Relaxed structures: FrGaO2

Biaxial strain was applied to FrGaO2 in the (001) plane. Positive strain is tensile. Indices refer to the conventional cell of the ordered crystal (I-42d). The atoms and the rest of the lattice relaxed, so that the only stress is the imposed one.

FrGaO2 (I-42d), relaxed in r2SCAN:
{"group": "I-42d", "cell": {"a": 5.968, "c": 8.319}, "sites": [["Fr", "4a", 0, 0, 0], ["Ga", "4b", 0, 0, 0.5], ["O", "8d", 0.0556, 0.25, 0.625]]}

FrGaO2 (I-42d), relaxed in r2SCAN+D3(BJ)-ATM:
{"group": "I-42d", "cell": {"a": 5.955, "c": 8.287}, "sites": [["Fr", "4a", 0, 0, 0], ["Ga", "4b", 0, 0, 0.5], ["O", "8d", 0.0578, 0.25, 0.625]]}

FrGaO2 (I-42d), -1.2% biaxial strain in the (001) plane, relaxed in r2SCAN:
{"group": "I-42d", "cell": {"a": 5.893, "c": 8.473}, "sites": [["Fr", "4a", 0, 0, 0], ["Ga", "4b", 0, 0, 0.5], ["O", "8d", 0.0562, 0.25, 0.625]]}

FrGaO2 (I-42d), -1.2% biaxial strain in the (001) plane, relaxed in PBEsol:
{"group": "I-42d", "cell": {"a": 5.878, "c": 8.339}, "sites": [["Fr", "4a", 0, 0, 0], ["Ga", "4b", 0, 0, 0.5], ["O", "8d", 0.0731, 0.25, 0.625]]}

FrGaO2 (I-42d), -1.2% biaxial strain in the (001) plane, relaxed in r2SCAN+D3(BJ)-ATM:
{"group": "I-42d", "cell": {"a": 5.882, "c": 8.436}, "sites": [["Fr", "4a", 0, 0, 0], ["Ga", "4b", 0, 0, 0.5], ["O", "8d", 0.0583, 0.25, 0.625]]}

FrGaO2 (I-42d), -2.4% biaxial strain in the (001) plane, relaxed in r2SCAN:
{"group": "I-42d", "cell": {"a": 5.822, "c": 8.624}, "sites": [["Fr", "4a", 0, 0, 0], ["Ga", "4b", 0, 0, 0.5], ["O", "8d", 0.0564, 0.25, 0.625]]}

FrGaO2 (I-42d), -2.4% biaxial strain in the (001) plane, relaxed in PBEsol:
{"group": "I-42d", "cell": {"a": 5.806, "c": 8.508}, "sites": [["Fr", "4a", 0, 0, 0], ["Ga", "4b", 0, 0, 0.5], ["O", "8d", 0.0722, 0.25, 0.625]]}

FrGaO2 (I-42d), -2.4% biaxial strain in the (001) plane, relaxed in r2SCAN+D3(BJ)-ATM:
{"group": "I-42d", "cell": {"a": 5.811, "c": 8.591}, "sites": [["Fr", "4a", 0, 0, 0], ["Ga", "4b", 0, 0, 0.5], ["O", "8d", 0.0582, 0.25, 0.625]]}

FrGaO2 (I-42d), -3.6% biaxial strain in the (001) plane, relaxed in r2SCAN:
{"group": "I-42d", "cell": {"a": 5.75, "c": 8.783}, "sites": [["Fr", "4a", 0, 0, 0], ["Ga", "4b", 0, 0, 0.5], ["O", "8d", 0.0561, 0.25, 0.625]]}

FrGaO2 (I-42d), -3.6% biaxial strain in the (001) plane, relaxed in PBEsol:
{"group": "I-42d", "cell": {"a": 5.735, "c": 8.678}, "sites": [["Fr", "4a", 0, 0, 0], ["Ga", "4b", 0, 0, 0.5], ["O", "8d", 0.0717, 0.25, 0.625]]}

FrGaO2 (I-42d), -3.6% biaxial strain in the (001) plane, relaxed in r2SCAN+D3(BJ)-ATM:
{"group": "I-42d", "cell": {"a": 5.739, "c": 8.751}, "sites": [["Fr", "4a", 0, 0, 0], ["Ga", "4b", 0, 0, 0.5], ["O", "8d", 0.0578, 0.25, 0.625]]}

FrGaO2 (I-42d), -3.6% biaxial strain in the (001) plane, other dimensions held, relaxed in r2SCAN:
{"group": "I-42d", "cell": {"a": 5.75, "c": 8.33}, "sites": [["Fr", "4a", 0, 0, 0], ["Ga", "4b", 0, 0, 0.5], ["O", "8d", 0.0702, 0.25, 0.625]]}

FrGaO2 (I-42d), -3.6% biaxial strain in the (001) plane, other dimensions held, relaxed in PBEsol:
{"group": "I-42d", "cell": {"a": 5.735, "c": 8.192}, "sites": [["Fr", "4a", 0, 0, 0], ["Ga", "4b", 0, 0, 0.5], ["O", "8d", 0.0835, 0.25, 0.625]]}

FrGaO2 (I-42d), -3.6% biaxial strain in the (001) plane, other dimensions held, relaxed in r2SCAN+D3(BJ)-ATM:
{"group": "I-42d", "cell": {"a": 5.739, "c": 8.291}, "sites": [["Fr", "4a", 0, 0, 0], ["Ga", "4b", 0, 0, 0.5], ["O", "8d", 0.072, 0.25, 0.625]]}
